Relaxed structures: Au(111) on BeO(10−10) (wurtzite structure)

The metal film is strained to fit the substrate, and the learned potential PET-MAD placed it. DFT then relaxed the substrate's upper half and the film's two nearest planes, with the rest of the film rigid.

The strained film alone (48 Au atoms), relaxed in r2SCAN+rVV10:
48
Lattice="2.6867 8.7249 0 -10.7467 0 0 0 0 28.416" pbc="T T F"
Au -5.43 3.629 15.833
Au -2.488 4.351 15.833
Au -9.148 0.008 15.873
Au -6.213 0.774 15.875
Au -3.336 1.473 15.879
Au -0.459 2.12 15.873
Au -8.331 2.853 15.857
Au 0.433 5.104 15.86
Au -7.425 5.853 15.88
Au -4.535 6.511 15.885
Au -1.64 7.204 15.889
Au 1.293 7.967 15.878
Au -4.607 0.221 18.141
Au -9.542 1.689 18.146
Au -6.624 2.437 18.131
Au -3.73 3.162 18.125
Au -0.825 3.864 18.12
Au -8.665 4.582 18.129
Au -5.765 5.306 18.141
Au -2.846 6.021 18.142
Au 0.083 6.77 18.141
Au -7.738 7.531 18.14
Au -4.815 8.242 18.137
Au -1.716 0.949 18.151
Au -0.036 0.478 20.384
Au -7.872 1.205 20.384
Au -4.961 1.932 20.384
Au -2.051 2.659 20.384
Au 0.86 3.386 20.384
Au -6.976 4.114 20.384
Au -4.066 4.841 20.384
Au -1.155 5.568 20.384
Au 1.756 6.295 20.384
Au -6.081 7.022 20.384
Au -3.17 7.749 20.384
Au -0.26 8.476 20.384
Au -6.23 0.721 22.751
Au -3.319 1.448 22.751
Au -0.409 2.175 22.751
Au -8.245 2.902 22.751
Au -5.334 3.629 22.751
Au -2.424 4.356 22.751
Au 0.487 5.083 22.751
Au -7.349 5.81 22.751
Au -4.439 6.537 22.751
Au -1.528 7.264 22.751
Au 1.382 7.991 22.751
Au -6.454 8.718 22.751

The substrate's slab alone (64 Be and 64 O atoms), relaxed in r2SCAN+rVV10:
128
Lattice="2.6867 8.7249 0 -10.7467 0 0 0 0 28.416" pbc="T T F"
O -8.061 2.053 5.5
O -5.374 2.053 5.5
O -2.688 2.053 5.5
O -0.001 2.053 5.5
O -8.061 6.415 5.5
O -5.374 6.415 5.5
O -2.688 6.415 5.5
O -0.001 6.415 5.5
Be -8.06 3.52 5.75
Be -5.374 3.52 5.75
Be -2.687 3.52 5.75
Be -0.001 3.52 5.75
Be -8.06 7.883 5.75
Be -5.374 7.883 5.75
Be -2.687 7.883 5.75
Be 0 7.883 5.75
Be -9.404 1.495 6.079
Be -6.717 1.495 6.079
Be -4.031 1.495 6.079
Be -1.344 1.495 6.079
Be -6.717 5.857 6.079
Be -4.031 5.857 6.079
Be -1.344 5.857 6.079
Be 1.343 5.857 6.079
O -9.404 4.211 6.15
O -6.718 4.211 6.15
O -4.031 4.211 6.15
O -1.344 4.211 6.15
O -6.718 8.573 6.15
O -4.031 8.573 6.15
O -1.344 8.573 6.15
O 1.342 8.573 6.15
Be -9.404 0.046 7.84
Be -6.717 0.046 7.84
Be -4.03 0.046 7.84
Be -1.344 0.046 7.84
O -9.403 1.653 7.819
O -6.717 1.653 7.819
O -4.03 1.653 7.819
O -1.343 1.653 7.819
Be -6.717 4.408 7.84
Be -4.03 4.408 7.84
Be -1.344 4.408 7.84
Be 1.343 4.408 7.84
O -6.717 6.016 7.819
O -4.03 6.016 7.819
O -1.343 6.016 7.819
O 1.343 6.016 7.819
Be -8.06 2.186 8.544
Be -5.373 2.186 8.544
Be -2.687 2.186 8.544
Be 0 2.186 8.544
O -8.06 3.834 8.544
O -5.373 3.834 8.544
O -2.687 3.834 8.544
O 0 3.834 8.544
Be -8.06 6.549 8.544
Be -5.373 6.549 8.544
Be -2.687 6.549 8.544
Be 0 6.549 8.544
O -8.06 8.196 8.544
O -5.373 8.196 8.544
O -2.687 8.196 8.544
O 0 8.196 8.544
Be -8.063 0.004 10.136
Be -5.376 0.004 10.136
Be -2.689 0.004 10.136
Be -0.003 0.004 10.136
O -8.063 1.651 10.136
O -5.376 1.651 10.136
O -2.689 1.651 10.136
O -0.003 1.651 10.136
Be -8.063 4.367 10.136
Be -5.376 4.367 10.136
Be -2.689 4.367 10.136
Be -0.003 4.367 10.136
O -8.063 6.013 10.136
O -5.376 6.013 10.136
O -2.689 6.013 10.136
O -0.003 6.013 10.136
Be -9.406 2.225 10.828
Be -6.72 2.225 10.828
Be -4.033 2.225 10.828
Be -1.346 2.225 10.828
O -9.406 3.831 10.845
O -6.719 3.831 10.845
O -4.033 3.831 10.845
O -1.346 3.831 10.845
Be -6.72 6.587 10.828
Be -4.033 6.587 10.828
Be -1.346 6.587 10.828
Be 1.341 6.587 10.828
O -6.719 8.193 10.845
O -4.033 8.193 10.845
O -1.346 8.193 10.845
O 1.341 8.193 10.845
O -9.407 2.026 12.523
O -6.72 2.026 12.523
O -4.034 2.026 12.523
O -1.347 2.026 12.523
O -6.72 6.389 12.523
O -4.034 6.389 12.523
O -1.347 6.389 12.523
O 1.34 6.389 12.523
Be -9.407 3.671 12.6
Be -6.721 3.671 12.6
Be -4.034 3.671 12.6
Be -1.347 3.671 12.6
Be -6.721 8.033 12.6
Be -4.034 8.033 12.6
Be -1.347 8.033 12.6
Be 1.34 8.033 12.6
Be -8.064 1.335 12.916
Be -5.377 1.335 12.916
Be -2.691 1.335 12.916
Be -0.004 1.335 12.916
Be -8.064 5.698 12.916
Be -5.377 5.698 12.916
Be -2.691 5.698 12.916
Be -0.004 5.698 12.916
O -8.064 4.232 13.167
O -5.377 4.232 13.167
O -2.691 4.232 13.167
O -0.004 4.232 13.167
O -8.064 8.594 13.167
O -5.377 8.594 13.167
O -2.691 8.594 13.167
O -0.004 8.594 13.167

The strained film alone (48 Au atoms), relaxed in r2SCAN+rVV10:
48
Lattice="2.6867 8.7249 0 -10.7467 0 0 0 0 28.416" pbc="T T F"
Au -6.332 0.701 15.652
Au -3.421 1.428 15.652
Au -0.51 2.155 15.652
Au -8.346 2.882 15.652
Au -5.436 3.609 15.652
Au -2.525 4.336 15.652
Au 0.385 5.063 15.652
Au -7.451 5.79 15.652
Au -4.54 6.517 15.652
Au -1.63 7.244 15.652
Au 1.281 7.971 15.652
Au -6.556 8.698 15.652
Au -4.658 0.218 17.916
Au -1.748 0.945 17.916
Au -9.584 1.672 17.916
Au -6.673 2.4 17.916
Au -3.763 3.127 17.916
Au -0.852 3.854 17.916
Au -8.688 4.581 17.916
Au -5.778 5.308 17.916
Au -2.867 6.035 17.916
Au 0.043 6.762 17.916
Au -7.793 7.489 17.916
Au -4.882 8.216 17.916
Au -0.069 0.468 20.16
Au -7.905 1.195 20.16
Au -4.994 1.922 20.16
Au -2.084 2.649 20.16
Au 0.827 3.376 20.16
Au -7.009 4.103 20.16
Au -4.099 4.83 20.16
Au -1.188 5.557 20.16
Au 1.723 6.285 20.16
Au -6.114 7.012 20.16
Au -3.203 7.739 20.16
Au -0.292 8.466 20.16
Au -6.263 0.71 22.527
Au -3.352 1.437 22.527
Au -0.442 2.164 22.527
Au -8.278 2.891 22.527
Au -5.367 3.619 22.527
Au -2.457 4.346 22.527
Au 0.454 5.073 22.527
Au -7.382 5.8 22.527
Au -4.472 6.527 22.527
Au -1.561 7.254 22.527
Au 1.349 7.981 22.527
Au -6.487 8.708 22.527
